Relaxed surfaces of Bi4NbY7S8Ca4 (P3m1)

Miller indices refer to the conventional cell with roughly a = 8.2 Å, c = 10.2 Å. A slab's termination, or an adsorbate's site, needn't be the most stable one. Unless it was free, the lattice is the bulk crystal's, which may come from another functional.

A (01-11) slab (8 Bi, 8 Ca, 2 Nb, 16 S and 14 Y atoms, net moment 4.2 μB), relaxed in RPBE with the first 24 atoms held:
48
Lattice="8.2562 0 0 -4.1281 12.5761 0 0 0 24.4371" pbc="T T F"
Nb 4.128 8.532 10.515
Y 0 8.375 10.62
S -2.071 10.328 10.717
S 2.071 10.328 10.717
S 2.032 1.852 10.809
S 6.224 1.852 10.809
Y 0 3.929 10.8
Bi 2.19 6.195 10.771
Bi 6.066 6.195 10.771
Ca 4.128 12.317 10.755
Ca 0 12.354 10.771
Y 4.128 3.756 10.905
Bi 4.128 8.103 13.532
Y -2.067 10.41 13.565
Y 2.067 10.41 13.565
Ca 2.094 1.803 13.738
Ca 6.162 1.803 13.738
S 0 3.852 13.704
Bi 0 8.112 13.703
S 0 12.368 13.669
S 4.128 12.371 13.657
S 4.128 3.845 13.755
Y 2.054 5.798 13.86
Y 6.202 5.798 13.86
Bi 0 4.019 7.373
Bi 4.128 4.004 7.383
Y -2.082 6.346 7.83
Y 2.082 6.346 7.83
S 0 8.327 7.762
S 4.128 8.324 7.768
S 0 12.421 7.891
S 4.128 12.436 7.867
Ca -2.109 10.352 7.985
Ca 2.109 10.352 7.985
Y 2.068 1.803 8.09
Y 6.188 1.803 8.09
Nb 0 12.437 16.168
Y 4.128 12.406 16.371
Ca 4.128 3.727 16.54
Ca 0 3.772 16.489
Y 4.128 8.056 16.512
S 2.092 1.733 16.581
S 6.164 1.733 16.581
S 2.092 5.913 16.7
S 6.164 5.913 16.7
Y 0 7.836 16.652
Bi -1.951 10.305 17.027
Bi 1.951 10.305 17.027

A (01-11) slab (8 Bi, 8 Ca, 2 Nb, 16 S and 14 Y atoms, net moment 3.5 μB), relaxed in RPBE with the first 24 atoms held:
48
Lattice="8.2562 0 0 -4.1281 12.5761 0 0 0 24.4371" pbc="T T F"
Bi 0 4.019 6.123
Bi 4.128 4.004 6.133
S 0 8.327 6.512
S 4.128 8.324 6.518
Y -2.082 6.346 6.58
Y 2.082 6.346 6.58
S 0 12.421 6.641
S 4.128 12.436 6.617
Ca -2.109 10.352 6.735
Ca 2.109 10.352 6.735
Y 2.068 1.803 6.84
Y 6.188 1.803 6.84
Nb 4.128 8.532 9.265
Y 0 8.375 9.37
Y 0 3.929 9.55
Bi 2.19 6.195 9.521
Bi 6.066 6.195 9.521
S -2.071 10.328 9.467
S 2.071 10.328 9.467
Ca 4.128 12.317 9.505
Ca 0 12.354 9.521
S 2.032 1.852 9.559
S 6.224 1.852 9.559
Y 4.128 3.756 9.655
Bi 4.128 8.217 12.229
S 0 12.42 12.33
S 0 3.881 12.415
Bi 0 8.129 12.408
S 4.128 12.362 12.427
Ca 2.09 1.803 12.478
Ca 6.166 1.803 12.478
S 4.128 3.853 12.479
Y 2.077 5.824 12.59
Y 6.179 5.824 12.59
Y -1.966 10.505 12.694
Y 1.966 10.505 12.694
Nb 0 12.294 14.861
Ca 0 3.804 15.213
Y 4.128 8.076 15.225
Y 4.128 12.468 15.158
S 2.102 1.753 15.31
S 6.155 1.753 15.31
Ca 4.128 3.736 15.278
S 2.085 5.941 15.413
S 6.171 5.941 15.413
Y 0 7.925 15.373
Bi -1.972 10.34 15.979
Bi 1.972 10.34 15.979

A (01-11) slab (8 Bi, 8 Ca, 2 Nb, 16 S and 14 Y atoms, net moment 4.1 μB), relaxed in RPBE with the first 24 atoms held:
48
Lattice="8.2562 0 0 -4.1281 12.5761 0 0 0 24.4371" pbc="T T F"
Bi -1.951 10.305 6.16
Bi 1.951 10.305 6.16
S 2.092 5.913 6.487
S 6.164 5.913 6.487
Y 0 7.836 6.535
S 2.092 1.733 6.606
S 6.164 1.733 6.606
Ca 4.128 3.727 6.647
Ca 0 3.772 6.698
Y 4.128 8.056 6.675
Y 4.128 12.406 6.816
Nb 0 12.437 7.019
Y 2.054 5.798 9.327
Y 6.202 5.798 9.327
Ca 2.094 1.803 9.449
Ca 6.162 1.803 9.449
S 4.128 3.845 9.432
S 0 3.852 9.483
Bi 0 8.112 9.484
S 0 12.368 9.518
S 4.128 12.371 9.53
Y -2.067 10.41 9.622
Y 2.067 10.41 9.622
Bi 4.128 8.103 9.655
S 2.033 1.905 12.387
S 6.223 1.905 12.387
Y 4.128 3.8 12.404
Y 0 3.96 12.447
Bi 2.203 6.236 12.353
Bi 6.053 6.236 12.353
S -2.081 10.368 12.416
S 2.081 10.368 12.416
Ca 0 12.391 12.376
Ca 4.128 12.358 12.421
Y 0 8.415 12.554
Nb 4.128 8.612 12.655
Y 2.071 1.828 15.106
Y 6.186 1.828 15.106
Ca -2.112 10.378 15.16
Ca 2.112 10.378 15.16
Y -2.082 6.373 15.303
Y 2.082 6.373 15.303
S 0 12.443 15.271
S 4.128 12.464 15.31
S 0 8.357 15.397
S 4.128 8.353 15.382
Bi 4.128 4.036 15.843
Bi 0 4.052 15.827

A (01-11) slab with H added as an adsorbate (8 Bi, 8 Ca, 1 H, 2 Nb, 16 S and 14 Y atoms, net moment 2.3 μB), relaxed in RPBE with the first 24 atoms held:
49
Lattice="8.2562 0 0 -4.1281 12.5761 0 0 0 24.4371" pbc="T T F"
Bi 0 4.019 6.123
Bi 4.128 4.004 6.133
S 0 8.327 6.512
S 4.128 8.324 6.518
Y -2.082 6.346 6.58
Y 2.082 6.346 6.58
S 0 12.421 6.641
S 4.128 12.436 6.617
Ca -2.109 10.352 6.735
Ca 2.109 10.352 6.735
Y 2.068 1.803 6.84
Y 6.188 1.803 6.84
Nb 4.128 8.532 9.265
Y 0 8.375 9.37
Y 0 3.929 9.55
Bi 2.19 6.195 9.521
Bi 6.066 6.195 9.521
S -2.071 10.328 9.467
S 2.071 10.328 9.467
Ca 4.128 12.317 9.505
Ca 0 12.354 9.521
S 2.032 1.852 9.559
S 6.224 1.852 9.559
Y 4.128 3.756 9.655
Bi 4.128 8.277 12.249
S 0 12.52 12.313
S 0 3.894 12.424
Bi 0 8.117 12.417
Ca 2.071 1.836 12.486
Ca 6.185 1.836 12.486
S 4.128 3.865 12.483
S 4.128 12.357 12.473
Y 2.091 5.838 12.591
Y 6.165 5.838 12.591
Y -1.912 10.526 12.837
Y 1.912 10.526 12.837
H 0 10.55 14.034
Nb 0 12.168 14.872
Ca 0 3.817 15.225
Y 4.128 8.066 15.243
Y 4.128 12.466 15.212
S 2.088 1.76 15.327
S 6.168 1.76 15.327
Ca 4.128 3.735 15.285
S 2.08 5.941 15.422
S 6.176 5.941 15.422
Y 0 7.907 15.418
Bi -2.004 10.32 16.147
Bi 2.004 10.32 16.147

A (01-11) slab with H added as an adsorbate (8 Bi, 8 Ca, 1 H, 2 Nb, 16 S and 14 Y atoms, net moment 3.7 μB), relaxed in RPBE with the first 24 atoms held:
49
Lattice="8.2562 0 0 -4.1281 12.5761 0 0 0 24.4371" pbc="T T F"
Bi 0 4.019 6.123
Bi 4.128 4.004 6.133
S 0 8.327 6.512
S 4.128 8.324 6.518
Y -2.082 6.346 6.58
Y 2.082 6.346 6.58
S 0 12.421 6.641
S 4.128 12.436 6.617
Ca -2.109 10.352 6.735
Ca 2.109 10.352 6.735
Y 2.068 1.803 6.84
Y 6.188 1.803 6.84
Nb 4.128 8.532 9.265
Y 0 8.375 9.37
Y 0 3.929 9.55
Bi 2.19 6.195 9.521
Bi 6.066 6.195 9.521
S -2.071 10.328 9.467
S 2.071 10.328 9.467
Ca 4.128 12.317 9.505
Ca 0 12.354 9.521
S 2.032 1.852 9.559
S 6.224 1.852 9.559
Y 4.128 3.756 9.655
Bi 4.128 8.189 12.225
S 0 3.881 12.409
Bi 0 8.133 12.417
S 0 12.386 12.351
S 4.128 12.364 12.434
Ca 2.096 1.803 12.475
Ca 6.16 1.803 12.475
S 4.128 3.854 12.485
Y 2.074 5.82 12.594
Y 6.183 5.82 12.594
Y -2 10.477 12.621
Y 2 10.477 12.621
Nb 0 12.421 15.075
Ca 0 3.811 15.222
Y 4.128 8.084 15.229
Y 4.128 12.473 15.177
S 2.061 1.796 15.292
S 6.196 1.796 15.292
Ca 4.128 3.725 15.31
S 2.088 5.944 15.409
S 6.169 5.944 15.409
Y 0 7.927 15.384
Bi -1.98 10.332 15.922
Bi 1.98 10.332 15.922
H 4.128 0.077 16.851
